Relaxed surfaces of ScCu4Al (F-43m)

Miller indices refer to the conventional cell with roughly a = 6.9 Å. A slab's termination, or an adsorbate's site, needn't be the most stable one. Unless it was free, the lattice is the bulk crystal's, which may come from another functional.

A (111) slab (2 Al, 8 Cu and 2 Sc atoms), relaxed in RPBE with the first 6 atoms held:
12
Lattice="4.9762 0 0 -2.4881 4.3095 0 0 0 21.5013" pbc="T T F"
Cu 0 1.406 6.305
Cu -1.271 3.607 6.305
Cu 1.271 3.607 6.305
Al 2.488 1.437 7.722
Cu 0 2.873 8.227
Sc 0 0 8.738
Cu 2.488 0.004 10.293
Cu 1.248 2.153 10.293
Cu 3.728 2.153 10.293
Al 0 0 11.774
Cu 2.488 1.437 12.417
Sc 0 2.873 12.683

A (111) slab (2 Al, 8 Cu and 2 Sc atoms), relaxed in RPBE with the first 6 atoms held:
12
Lattice="4.9762 0 0 -2.4881 4.3095 0 0 0 21.5013" pbc="T T F"
Sc 0 2.873 6.344
Cu 2.488 1.437 6.612
Al 0 0 7.234
Cu 2.488 0.003 8.738
Cu 1.247 2.153 8.738
Cu 3.729 2.153 8.738
Sc 0 0 10.312
Cu 0 2.873 10.769
Al 2.488 1.437 11.655
Cu 0 1.413 12.732
Cu -1.265 3.603 12.732
Cu 1.265 3.603 12.732

A (111) slab with C added as an adsorbate (2 Al, 1 C, 8 Cu and 2 Sc atoms), relaxed in RPBE with the first 6 atoms held:
13
Lattice="4.9762 0 0 -2.4881 4.3095 0 0 0 21.5013" pbc="T T F"
Cu 0 1.406 6.305
Cu -1.271 3.607 6.305
Cu 1.271 3.607 6.305
Al 2.488 1.437 7.722
Cu 0 2.873 8.227
Sc 0 0 8.738
Cu 2.518 0.053 10.262
Cu -1.224 2.215 10.326
Cu 1.259 2.21 10.334
Al 4.905 0.026 11.698
Cu 2.552 1.479 12.366
Sc -0.094 2.795 12.97
C 0.97 0.853 13.171

A (111) slab with C added as an adsorbate (2 Al, 1 C, 8 Cu and 2 Sc atoms), relaxed in RPBE with the first 6 atoms held:
13
Lattice="4.9762 0 0 -2.4881 4.3095 0 0 0 21.5013" pbc="T T F"
Cu 0 1.406 6.305
Cu -1.271 3.607 6.305
Cu 1.271 3.607 6.305
Al 2.488 1.437 7.722
Cu 0 2.873 8.227
Sc 0 0 8.738
Cu 1.257 2.132 10.244
Cu 3.719 2.132 10.244
Cu 0 4.259 10.246
C 2.488 1.307 11.655
Al 0 1.3 12.298
Cu 2.488 3.059 12.518
Sc 0 4.198 13.186
